Relaxed surfaces of Y2PI2 (R-3m)

Miller indices refer to the conventional cell with roughly a = 4.1 Å, c = 31.5 Å. A slab's termination, or an adsorbate's site, needn't be the most stable one. Unless it was free, the lattice is the bulk crystal's, which may come from another functional.

A (0001) slab (2 I, 1 P and 2 Y atoms), relaxed in r2SCAN+rVV10:
5
Lattice="4.0905 0 0 -2.0452 3.5425 0 0 0 22.3479" pbc="T T F"
I 0 0 7.65
Y 2.045 1.181 9.69
P 0 2.362 11.174
Y 0 0 12.658
I 2.045 1.181 14.698
